Relaxed crystal structures

W3Co3N (Fd-3m), relaxed in r2SCAN:
{"group": "Fd-3m", "origin": 2, "cell": {"a": 10.999}, "sites": [["W", "48f", 0.425, 0.125, 0.125], ["Co", "16c", 0, 0, 0], ["Co", "32e", 0.2054, 0.2054, 0.2054], ["N", "16d", 0.5, 0.5, 0.5]]}
